Relaxed structures from a DFT study of Al at the coincidence interface of Rh(111) with Ti-terminated TiN(111)

They can include metastable forms and reference structures, such as a clean host or a free molecule. Learned potentials proposed many of the starting structures, and made any amorphous part.

A periodic cell (AlN39Rh95Ti52), relaxed in r2SCAN with the first 42 atoms held:
187
Lattice="10.7495 0 0 -5.3747 9.3093 0 5.3747 -3.1031 22.6404" pbc="T T T"
N -0.007 6.211 18.443
N 8.236 -2.382 18.465
N 11.131 -1.672 18.489
N 14.062 -0.972 18.465
N 6.213 -0.243 18.474
N 9.096 0.505 18.489
N 11.999 1.18 18.489
N 4.157 1.887 18.52
N 7.029 2.67 18.52
N 9.928 3.368 18.465
N 2.043 4.051 18.474
N 4.915 4.766 18.52
N 7.847 5.515 18.474
Ti 10.742 0.004 19.644
Ti 12.8 -2.107 19.669
Ti 4.987 -1.451 19.657
Ti 7.885 -0.723 19.669
Ti 2.906 0.68 19.663
Ti 5.868 1.402 19.665
Ti 8.7 2.19 19.663
Ti 11.541 2.843 19.669
Ti 3.639 3.527 19.665
Ti 6.594 4.395 19.665
Ti 9.505 5.058 19.657
Ti 1.61 5.716 19.657
Ti 4.495 6.453 19.663
Rh 3.951 -0.752 21.787
Rh 6.628 -0.761 21.791
Rh 9.431 -0.79 21.755
Rh 12.085 -0.733 21.755
Rh 8.003 1.464 21.804
Rh 10.709 1.537 21.755
Rh 2.626 1.647 21.804
Rh 9.418 3.81 21.787
Rh 1.387 3.95 21.791
Rh 8.087 6.134 21.791
Rh -0.007 6.211 21.763
Rh 5.473 6.212 21.804
Rh 2.733 6.264 21.787
Rh 5.28 1.582 21.918
Rh 6.732 3.795 21.918
Rh 4.089 3.946 21.918
Rh -0.03 1.542 1.421
Rh 8.061 1.536 1.407
Rh 2.66 1.559 1.407
Rh 5.387 1.556 1.41
Rh -1.395 3.875 1.445
Rh 1.301 3.859 1.442
Rh 4.015 3.868 1.404
Rh 6.701 3.902 1.404
Rh 2.707 6.179 1.446
Rh 5.381 6.226 1.41
Rh -2.696 6.258 1.437
Rh 1.379 8.516 1.437
Rh 4.046 8.523 1.423
Rh -4.037 8.565 1.423
Rh -1.336 8.577 1.443
Rh -0.006 6.217 1.482
Rh 1.334 0.788 3.615
Rh 4.03 0.796 3.612
Rh 6.712 0.781 3.612
Rh 9.392 0.774 3.615
Rh -0.026 3.101 3.619
Rh 2.67 3.109 3.598
Rh 5.367 3.105 3.607
Rh 8.045 3.108 3.601
Rh -1.364 5.438 3.625
Rh 1.337 5.424 3.625
Rh 4.034 5.424 3.616
Rh 6.708 5.437 3.613
Rh -2.692 7.782 3.621
Rh 0.001 7.763 3.614
Rh 2.693 7.753 3.622
Rh 5.375 7.763 3.616
Rh 2.685 0.009 5.807
Rh 5.38 0.02 5.804
Rh 8.065 0.011 5.806
Rh 10.742 0.009 5.816
Rh 1.334 2.323 5.799
Rh 4.03 2.324 5.808
Rh 6.703 2.33 5.818
Rh 9.389 2.337 5.805
Rh 2.674 4.638 5.794
Rh -0.018 4.652 5.798
Rh 5.356 4.654 5.806
Rh 8.038 4.664 5.796
Rh -1.351 6.999 5.79
Rh 1.34 6.985 5.788
Rh 4.021 6.982 5.811
Rh 6.701 6.995 5.806
Rh -0.008 6.218 7.937
Rh 6.752 -0.766 7.971
Rh 9.406 -0.783 8.013
Rh 12.1 -0.755 8.013
Rh 4.061 -0.747 7.975
Rh 2.703 1.552 8.002
Al 5.396 1.562 8.021
Rh 8.049 1.569 8.009
Rh 10.728 1.559 8.014
Rh 1.324 3.844 7.972
Rh 4.021 3.861 7.991
Rh 6.683 3.897 7.991
Rh 9.349 3.903 7.979
Rh 2.678 6.167 7.982
Rh 5.353 6.191 8.012
Rh 8.031 6.241 7.974
Rh 1.277 5.376 10.137
Rh -1.369 5.526 10.138
Rh 0.08 7.746 10.143
Rh -0.111 3.107 10.247
Rh 6.794 0.749 10.28
Rh 9.405 0.74 10.306
Rh 1.309 0.803 10.307
Rh 4.112 0.784 10.255
Rh 2.639 3.055 10.265
Rh 5.371 3.109 10.298
Rh 8.019 3.18 10.269
Rh 3.981 5.373 10.272
Rh 6.696 5.509 10.277
Rh 2.739 7.673 10.254
Rh 5.404 7.784 10.293
Rh -2.643 7.86 10.256
Ti 4.87 -1.397 12.396
Ti 7.83 -0.669 12.395
Ti 10.742 0.004 12.412
Ti 2.853 0.728 12.385
Ti 5.744 1.465 12.395
Ti 8.685 2.117 12.39
Ti 0.864 2.866 12.391
Ti 3.748 3.604 12.408
Ti 6.606 4.264 12.405
Ti 9.513 4.926 12.391
Ti 1.72 5.791 12.395
Ti 4.569 6.474 12.39
Ti 7.411 7.129 12.393
N 0.444 4.553 13.537
N -1.671 6.649 13.539
N 1.205 7.432 13.538
N 9.486 -1.17 13.568
N 12.391 -0.494 13.566
N 4.524 0.251 13.58
N 7.422 0.982 13.591
N 10.354 1.682 13.567
N 2.499 2.39 13.588
N 5.367 3.109 13.615
N 8.262 3.803 13.584
N 3.317 5.269 13.585
N 6.182 5.952 13.595
Ti -0.009 6.211 14.744
Ti 11.144 -1.672 14.791
Ti 3.29 -0.96 14.775
Ti 6.187 -0.225 14.769
Ti 9.091 0.496 14.792
Ti 11.993 1.192 14.789
Ti 4.133 1.906 14.783
Ti 7.022 2.639 14.785
Ti 9.928 3.344 14.773
Ti 2.068 4.065 14.772
Ti 4.945 4.776 14.788
Ti 7.846 5.485 14.774
Ti 2.883 6.941 14.774
N 12.802 -2.153 16.024
N 4.952 -1.43 16.013
N 7.843 -0.7 16.023
N 10.743 0.005 16.029
N 2.892 0.71 16.033
N 5.783 1.44 16.044
N 8.682 2.162 16.033
N 11.58 2.868 16.023
N 3.714 3.581 16.044
N 6.604 4.302 16.045
N 9.505 5.017 16.013
N 1.645 5.737 16.013
N 4.529 6.451 16.034
Ti 6.602 -1.899 17.272
Ti 9.491 -1.181 17.267
Ti 12.395 -0.486 17.266
Ti 4.548 0.236 17.285
Ti 7.445 0.97 17.285
Ti 10.341 1.682 17.267
Ti 2.477 2.378 17.283
Ti 5.368 3.108 17.316
Ti 8.265 3.834 17.286
Ti 0.415 4.543 17.272
Ti 3.29 5.254 17.287
Ti 6.181 5.976 17.284
Ti 9.086 6.679 17.273

A periodic cell (AlN39Rh95Ti52), relaxed in r2SCAN with the first 42 atoms held:
187
Lattice="10.7495 0 0 -5.3747 9.3093 0 5.3747 -3.1031 22.6404" pbc="T T T"
N -0.007 6.211 18.443
N 8.236 -2.382 18.465
N 11.131 -1.672 18.489
N 14.062 -0.972 18.465
N 6.213 -0.243 18.474
N 9.096 0.505 18.489
N 11.999 1.18 18.489
N 4.157 1.887 18.52
N 7.029 2.67 18.52
N 9.928 3.368 18.465
N 2.043 4.051 18.474
N 4.915 4.766 18.52
N 7.847 5.515 18.474
Ti 10.742 0.004 19.644
Ti 12.8 -2.107 19.669
Ti 4.987 -1.451 19.657
Ti 7.885 -0.723 19.669
Ti 2.906 0.68 19.663
Ti 5.868 1.402 19.665
Ti 8.7 2.19 19.663
Ti 11.541 2.843 19.669
Ti 3.639 3.527 19.665
Ti 6.594 4.395 19.665
Ti 9.505 5.058 19.657
Ti 1.61 5.716 19.657
Ti 4.495 6.453 19.663
Rh 3.951 -0.752 21.787
Rh 6.628 -0.761 21.791
Rh 9.431 -0.79 21.755
Rh 12.085 -0.733 21.755
Rh 8.003 1.464 21.804
Rh 10.709 1.537 21.755
Rh 2.626 1.647 21.804
Rh 9.418 3.81 21.787
Rh 1.387 3.95 21.791
Rh 8.087 6.134 21.791
Rh -0.007 6.211 21.763
Rh 5.473 6.212 21.804
Rh 2.733 6.264 21.787
Rh 5.28 1.582 21.918
Rh 6.732 3.795 21.918
Rh 4.089 3.946 21.918
Rh -0.033 1.544 1.42
Rh 8.06 1.535 1.409
Rh 2.662 1.56 1.408
Rh 5.386 1.555 1.406
Rh -1.392 3.875 1.443
Rh 1.296 3.859 1.442
Rh 4.014 3.863 1.405
Rh 6.702 3.897 1.405
Rh 2.703 6.176 1.444
Rh 5.377 6.223 1.414
Rh -2.691 6.253 1.44
Rh 1.376 8.515 1.439
Rh 4.044 8.523 1.423
Rh -4.038 8.567 1.425
Rh -1.333 8.576 1.445
Rh -0.006 6.212 1.479
Rh 1.331 0.779 3.601
Rh 4.025 0.795 3.615
Rh 6.712 0.777 3.612
Rh 9.394 0.773 3.616
Rh -0.024 3.1 3.62
Rh 2.674 3.106 3.613
Rh 5.364 3.107 3.608
Rh 8.04 3.102 3.618
Rh -1.372 5.44 3.612
Rh 1.337 5.419 3.625
Rh 4.041 5.427 3.6
Rh 6.709 5.439 3.611
Rh 2.692 7.747 3.622
Rh -2.694 7.78 3.619
Rh 0 7.766 3.628
Rh 5.374 7.763 3.616
Rh 2.674 0.008 5.804
Rh 5.378 0.007 5.802
Rh 8.069 0.006 5.809
Rh 10.743 0.008 5.812
Rh 1.331 2.328 5.816
Rh 4.021 2.325 5.806
Rh 6.712 2.339 5.809
Rh 9.396 2.333 5.811
Rh -0.013 4.647 5.8
Rh 2.671 4.639 5.801
Rh 5.353 4.66 5.799
Rh 8.04 4.671 5.796
Rh -1.36 6.987 5.789
Rh 1.343 6.977 5.794
Rh 4.021 6.975 5.804
Rh 6.695 6.996 5.809
Rh -0.021 6.212 7.934
Rh 4.06 -0.757 7.982
Rh 6.746 -0.776 7.976
Rh 9.402 -0.798 8.015
Rh 12.09 -0.751 8.011
Rh 2.706 1.539 8.003
Rh 5.384 1.563 7.999
Rh 8.048 1.571 8.01
Rh 10.722 1.56 8.015
Al 1.316 3.825 7.976
Rh 4.019 3.849 7.994
Rh 6.681 3.896 7.997
Rh 9.349 3.903 7.983
Rh 2.666 6.155 7.973
Rh 5.341 6.187 8.005
Rh 8.026 6.239 7.972
Rh 1.254 5.317 10.124
Rh -1.38 5.506 10.148
Rh 0.077 7.718 10.148
Rh -2.651 7.845 10.245
Rh 6.772 0.748 10.261
Rh 9.381 0.726 10.304
Rh 1.296 0.801 10.308
Rh 4.104 0.756 10.273
Rh -0.144 3.084 10.267
Rh 2.622 3.05 10.262
Rh 5.356 3.099 10.301
Rh 8.003 3.168 10.268
Rh 3.953 5.357 10.266
Rh 6.679 5.498 10.262
Rh 2.72 7.655 10.258
Rh 5.389 7.777 10.294
Ti 4.873 -1.389 12.393
Ti 7.832 -0.668 12.393
Ti 10.744 0.005 12.411
Ti 2.852 0.73 12.39
Ti 5.751 1.461 12.403
Ti 8.688 2.119 12.388
Ti 0.871 2.875 12.393
Ti 3.751 3.6 12.4
Ti 6.606 4.261 12.402
Ti 9.518 4.933 12.4
Ti 1.725 5.801 12.38
Ti 4.572 6.474 12.383
Ti 7.411 7.128 12.392
N 0.448 4.557 13.537
N -1.668 6.653 13.538
N 1.206 7.434 13.537
N 9.488 -1.171 13.565
N 12.39 -0.496 13.566
N 4.524 0.255 13.585
N 7.425 0.982 13.591
N 10.357 1.684 13.565
N 2.501 2.391 13.59
N 5.368 3.108 13.615
N 8.265 3.805 13.583
N 3.314 5.269 13.578
N 6.183 5.95 13.59
Ti -0.005 6.212 14.743
Ti 11.145 -1.673 14.788
Ti 3.291 -0.96 14.774
Ti 6.19 -0.224 14.772
Ti 9.091 0.497 14.792
Ti 11.994 1.191 14.79
Ti 4.134 1.91 14.786
Ti 7.026 2.641 14.786
Ti 9.931 3.345 14.773
Ti 2.07 4.067 14.768
Ti 4.945 4.777 14.783
Ti 7.845 5.485 14.773
Ti 2.886 6.941 14.771
N 12.803 -2.152 16.023
N 4.953 -1.429 16.013
N 7.845 -0.701 16.023
N 10.743 0.005 16.028
N 2.892 0.711 16.033
N 5.785 1.44 16.045
N 8.684 2.163 16.033
N 11.582 2.869 16.023
N 3.715 3.583 16.044
N 6.604 4.303 16.044
N 9.507 5.018 16.012
N 1.646 5.738 16.012
N 4.53 6.451 16.032
Ti 6.602 -1.898 17.271
Ti 9.492 -1.181 17.265
Ti 12.395 -0.486 17.267
Ti 4.548 0.236 17.286
Ti 7.446 0.97 17.285
Ti 10.341 1.683 17.267
Ti 2.477 2.378 17.284
Ti 5.369 3.109 17.315
Ti 8.265 3.834 17.286
Ti 0.415 4.543 17.272
Ti 3.291 5.254 17.285
Ti 6.182 5.976 17.283
Ti 9.087 6.679 17.272

A periodic cell (AlN39Rh95Ti52), relaxed in r2SCAN with the first 42 atoms held:
187
Lattice="10.7495 0 0 -5.3747 9.3093 0 5.3747 -3.1031 22.6404" pbc="T T T"
N -0.007 6.211 18.443
N 8.236 -2.382 18.465
N 11.131 -1.672 18.489
N 14.062 -0.972 18.465
N 6.213 -0.243 18.474
N 9.096 0.505 18.489
N 11.999 1.18 18.489
N 4.157 1.887 18.52
N 7.029 2.67 18.52
N 9.928 3.368 18.465
N 2.043 4.051 18.474
N 4.915 4.766 18.52
N 7.847 5.515 18.474
Ti 10.742 0.004 19.644
Ti 12.8 -2.107 19.669
Ti 4.987 -1.451 19.657
Ti 7.885 -0.723 19.669
Ti 2.906 0.68 19.663
Ti 5.868 1.402 19.665
Ti 8.7 2.19 19.663
Ti 11.541 2.843 19.669
Ti 3.639 3.527 19.665
Ti 6.594 4.395 19.665
Ti 9.505 5.058 19.657
Ti 1.61 5.716 19.657
Ti 4.495 6.453 19.663
Rh 3.951 -0.752 21.787
Rh 6.628 -0.761 21.791
Rh 9.431 -0.79 21.755
Rh 12.085 -0.733 21.755
Rh 8.003 1.464 21.804
Rh 10.709 1.537 21.755
Rh 2.626 1.647 21.804
Rh 9.418 3.81 21.787
Rh 1.387 3.95 21.791
Rh 8.087 6.134 21.791
Rh -0.007 6.211 21.763
Rh 5.473 6.212 21.804
Rh 2.733 6.264 21.787
Rh 5.28 1.582 21.918
Rh 6.732 3.795 21.918
Rh 4.089 3.946 21.918
Rh -0.022 1.543 1.426
Rh 8.064 1.533 1.41
Rh 2.667 1.561 1.409
Rh 5.389 1.556 1.404
Rh -1.385 3.881 1.448
Rh 1.303 3.861 1.439
Rh 4.018 3.866 1.406
Rh 6.705 3.9 1.406
Rh 2.709 6.177 1.446
Rh 5.385 6.225 1.409
Rh -2.691 6.255 1.436
Rh 1.382 8.512 1.437
Rh 4.051 8.52 1.422
Rh -4.031 8.562 1.42
Rh -1.33 8.575 1.448
Rh -0.001 6.21 1.48
Rh 1.334 0.79 3.601
Rh 4.036 0.79 3.615
Rh 6.727 0.782 3.597
Rh 9.4 0.772 3.613
Rh -0.018 3.099 3.62
Rh 2.686 3.102 3.615
Rh 5.373 3.104 3.608
Rh 8.045 3.102 3.615
Rh -1.358 5.429 3.613
Rh 1.345 5.425 3.628
Rh 4.041 5.423 3.615
Rh 6.716 5.438 3.612
Rh -2.683 7.78 3.616
Rh 0.006 7.771 3.627
Rh 2.699 7.751 3.622
Rh 5.384 7.762 3.615
Rh 2.693 -0.001 5.808
Rh 5.38 0.002 5.817
Rh 8.071 0.011 5.801
Rh 10.753 0.006 5.806
Rh 1.339 2.311 5.802
Rh 4.034 2.316 5.809
Rh 6.721 2.33 5.803
Rh 9.403 2.332 5.811
Rh 2.683 4.637 5.803
Rh -0.013 4.653 5.789
Rh 5.369 4.655 5.808
Rh 8.053 4.67 5.796
Rh -1.345 6.999 5.794
Rh 1.354 6.985 5.794
Rh 4.034 6.984 5.81
Rh 6.712 6.995 5.804
Rh 0.009 6.213 7.938
Al 4.066 -0.761 7.983
Rh 6.772 -0.767 7.97
Rh 9.418 -0.787 8.014
Rh 12.098 -0.759 8.005
Rh 2.712 1.541 8.01
Rh 5.399 1.567 7.994
Rh 8.054 1.571 8.009
Rh 10.738 1.553 8.011
Rh 1.33 3.842 7.973
Rh 4.032 3.847 7.999
Rh 6.702 3.896 7.999
Rh 9.369 3.913 7.978
Rh 2.691 6.166 7.98
Rh 5.368 6.195 8.011
Rh 8.043 6.243 7.971
Rh 1.302 5.374 10.139
Rh -1.343 5.536 10.149
Rh 0.104 7.743 10.141
Rh -0.09 3.11 10.245
Rh -2.608 7.853 10.233
Rh 9.418 0.743 10.296
Rh 1.333 0.792 10.303
Rh 4.125 0.765 10.278
Rh 6.794 0.765 10.274
Rh 2.647 3.057 10.272
Rh 5.383 3.11 10.303
Rh 8.041 3.188 10.259
Rh 4.001 5.373 10.255
Rh 6.717 5.51 10.272
Rh 2.76 7.67 10.258
Rh 5.422 7.778 10.31
Ti 4.852 -1.386 12.388
Ti 7.823 -0.672 12.393
Ti 10.735 0.004 12.412
Ti 2.846 0.732 12.397
Ti 5.75 1.462 12.406
Ti 8.678 2.115 12.384
Ti 0.862 2.865 12.394
Ti 3.749 3.607 12.401
Ti 6.602 4.263 12.402
Ti 9.504 4.925 12.393
Ti 1.711 5.792 12.393
Ti 4.562 6.476 12.391
Ti 7.401 7.134 12.386
N 0.438 4.553 13.535
N -1.678 6.65 13.536
N 1.195 7.432 13.534
N 9.481 -1.17 13.567
N 12.384 -0.493 13.567
N 4.519 0.255 13.586
N 7.419 0.981 13.594
N 10.349 1.682 13.566
N 2.497 2.394 13.593
N 5.364 3.109 13.617
N 8.257 3.802 13.584
N 3.312 5.27 13.581
N 6.181 5.954 13.59
Ti -0.014 6.212 14.741
Ti 11.142 -1.671 14.788
Ti 3.287 -0.961 14.773
Ti 6.183 -0.227 14.771
Ti 9.086 0.497 14.789
Ti 11.99 1.192 14.791
Ti 4.13 1.91 14.787
Ti 7.021 2.64 14.787
Ti 9.924 3.344 14.772
Ti 2.066 4.067 14.77
Ti 4.942 4.778 14.785
Ti 7.839 5.486 14.772
Ti 2.881 6.941 14.775
N 12.8 -2.152 16.023
N 4.949 -1.431 16.013
N 7.841 -0.701 16.023
N 10.74 0.005 16.028
N 2.889 0.711 16.034
N 5.782 1.44 16.045
N 8.68 2.163 16.034
N 11.578 2.869 16.023
N 3.713 3.583 16.044
N 6.602 4.302 16.045
N 9.503 5.017 16.012
N 1.642 5.738 16.012
N 4.527 6.452 16.033
Ti 6.6 -1.899 17.272
Ti 9.49 -1.181 17.266
Ti 12.394 -0.486 17.267
Ti 4.546 0.236 17.286
Ti 7.444 0.969 17.284
Ti 10.339 1.682 17.267
Ti 2.476 2.378 17.284
Ti 5.368 3.108 17.315
Ti 8.264 3.835 17.285
Ti 0.414 4.543 17.272
Ti 3.289 5.254 17.286
Ti 6.18 5.976 17.283
Ti 9.085 6.68 17.272

A periodic cell (AlN39Rh95Ti52), relaxed in r2SCAN with the first 42 atoms held:
187
Lattice="10.7495 0 0 -5.3747 9.3093 0 5.3747 -3.1031 22.6404" pbc="T T T"
N -0.007 6.211 18.443
N 8.236 -2.382 18.465
N 11.131 -1.672 18.489
N 14.062 -0.972 18.465
N 6.213 -0.243 18.474
N 9.096 0.505 18.489
N 11.999 1.18 18.489
N 4.157 1.887 18.52
N 7.029 2.67 18.52
N 9.928 3.368 18.465
N 2.043 4.051 18.474
N 4.915 4.766 18.52
N 7.847 5.515 18.474
Ti 10.742 0.004 19.644
Ti 12.8 -2.107 19.669
Ti 4.987 -1.451 19.657
Ti 7.885 -0.723 19.669
Ti 2.906 0.68 19.663
Ti 5.868 1.402 19.665
Ti 8.7 2.19 19.663
Ti 11.541 2.843 19.669
Ti 3.639 3.527 19.665
Ti 6.594 4.395 19.665
Ti 9.505 5.058 19.657
Ti 1.61 5.716 19.657
Ti 4.495 6.453 19.663
Rh 3.951 -0.752 21.787
Rh 6.628 -0.761 21.791
Rh 9.431 -0.79 21.755
Rh 12.085 -0.733 21.755
Rh 8.003 1.464 21.804
Rh 10.709 1.537 21.755
Rh 2.626 1.647 21.804
Rh 9.418 3.81 21.787
Rh 1.387 3.95 21.791
Rh 8.087 6.134 21.791
Rh -0.007 6.211 21.763
Rh 5.473 6.212 21.804
Rh 2.733 6.264 21.787
Rh 5.28 1.582 21.918
Rh 6.732 3.795 21.918
Rh 4.089 3.946 21.918
Rh -0.028 1.54 1.419
Rh 8.065 1.533 1.407
Rh 2.664 1.559 1.414
Rh 5.39 1.552 1.404
Rh -1.385 3.875 1.449
Rh 1.3 3.859 1.437
Rh 4.015 3.865 1.403
Rh 6.703 3.896 1.409
Rh 2.708 6.176 1.446
Rh 5.383 6.225 1.409
Rh -2.69 6.258 1.441
Rh 1.38 8.513 1.439
Rh 4.049 8.52 1.423
Rh -4.033 8.564 1.421
Rh -1.33 8.574 1.444
Rh -0.001 6.211 1.481
Rh 1.339 0.786 3.612
Rh 4.03 0.794 3.614
Rh 6.716 0.777 3.612
Rh 9.399 0.771 3.615
Rh -0.027 3.1 3.606
Rh 2.683 3.1 3.612
Rh 5.377 3.11 3.591
Rh 8.042 3.102 3.612
Rh -1.358 5.436 3.626
Rh 1.344 5.419 3.629
Rh 4.038 5.42 3.616
Rh 6.714 5.437 3.612
Rh 2.699 7.748 3.621
Rh -2.688 7.771 3.609
Rh 0.005 7.769 3.628
Rh 5.38 7.761 3.615
Rh 2.687 0.013 5.812
Rh 5.385 0.011 5.802
Rh 8.075 0.008 5.807
Rh 10.75 0.003 5.812
Rh 1.341 2.311 5.805
Rh 4.023 2.315 5.814
Rh 6.714 2.339 5.799
Rh 9.401 2.334 5.8
Rh -0.012 4.642 5.79
Rh 2.682 4.631 5.803
Rh 5.364 4.649 5.801
Rh 8.043 4.668 5.804
Rh -1.354 6.997 5.791
Rh 1.35 6.977 5.796
Rh 4.033 6.977 5.811
Rh 6.709 6.995 5.801
Rh 0.001 6.204 7.94
Rh 4.074 -0.754 7.977
Rh 6.757 -0.771 7.976
Rh 9.416 -0.795 8.012
Rh 12.1 -0.752 8.011
Al 2.696 1.525 8.039
Rh 5.402 1.556 7.995
Rh 8.053 1.571 8.008
Rh 10.718 1.554 8.007
Rh 1.328 3.836 7.972
Rh 4.02 3.841 7.989
Rh 6.688 3.888 7.994
Rh 9.368 3.898 7.978
Rh 2.686 6.151 7.985
Rh 5.361 6.185 8.011
Rh 8.039 6.248 7.972
Rh -1.359 5.518 10.134
Rh 0.094 7.728 10.149
Rh 1.286 5.362 10.151
Rh 2.744 7.667 10.245
Rh 9.405 0.734 10.301
Rh 1.304 0.788 10.298
Rh 4.131 0.76 10.277
Rh 6.797 0.755 10.277
Rh 2.646 3.031 10.271
Rh -0.093 3.097 10.251
Rh 5.371 3.099 10.295
Rh 8.034 3.177 10.257
Rh 3.984 5.358 10.274
Rh 6.703 5.503 10.262
Rh 5.403 7.774 10.302
Rh -2.634 7.858 10.256
Ti 4.866 -1.39 12.394
Ti 7.826 -0.67 12.393
Ti 10.743 0.007 12.41
Ti 2.846 0.742 12.383
Ti 5.749 1.459 12.405
Ti 8.68 2.117 12.386
Ti 0.859 2.867 12.403
Ti 3.749 3.607 12.403
Ti 6.602 4.262 12.397
Ti 9.513 4.927 12.389
Ti 1.716 5.797 12.395
Ti 4.566 6.478 12.388
Ti 7.408 7.132 12.392
N 0.442 4.555 13.539
N -1.672 6.651 13.536
N 1.201 7.435 13.54
N 9.486 -1.168 13.566
N 12.389 -0.494 13.567
N 4.52 0.254 13.582
N 7.421 0.981 13.593
N 10.351 1.683 13.567
N 2.496 2.396 13.595
N 5.364 3.11 13.613
N 8.26 3.804 13.58
N 3.314 5.271 13.584
N 6.179 5.952 13.589
Ti -0.012 6.212 14.743
Ti 11.143 -1.671 14.79
Ti 3.288 -0.957 14.773
Ti 6.187 -0.225 14.774
Ti 9.088 0.497 14.788
Ti 11.993 1.192 14.789
Ti 4.13 1.91 14.784
Ti 7.022 2.641 14.784
Ti 9.925 3.346 14.774
Ti 2.068 4.068 14.772
Ti 4.944 4.778 14.786
Ti 7.843 5.486 14.77
Ti 2.882 6.943 14.775
N 12.802 -2.152 16.023
N 4.95 -1.429 16.013
N 7.843 -0.7 16.024
N 10.742 0.006 16.028
N 2.891 0.711 16.034
N 5.782 1.441 16.044
N 8.681 2.163 16.033
N 11.579 2.869 16.024
N 3.714 3.583 16.045
N 6.603 4.303 16.044
N 9.504 5.018 16.012
N 1.644 5.739 16.013
N 4.529 6.452 16.033
Ti 6.601 -1.898 17.273
Ti 9.491 -1.18 17.266
Ti 12.395 -0.486 17.267
Ti 4.547 0.237 17.287
Ti 7.445 0.97 17.284
Ti 10.339 1.683 17.267
Ti 2.476 2.378 17.283
Ti 5.368 3.108 17.315
Ti 8.264 3.835 17.285
Ti 0.415 4.543 17.273
Ti 3.29 5.254 17.287
Ti 6.181 5.976 17.283
Ti 9.086 6.68 17.271
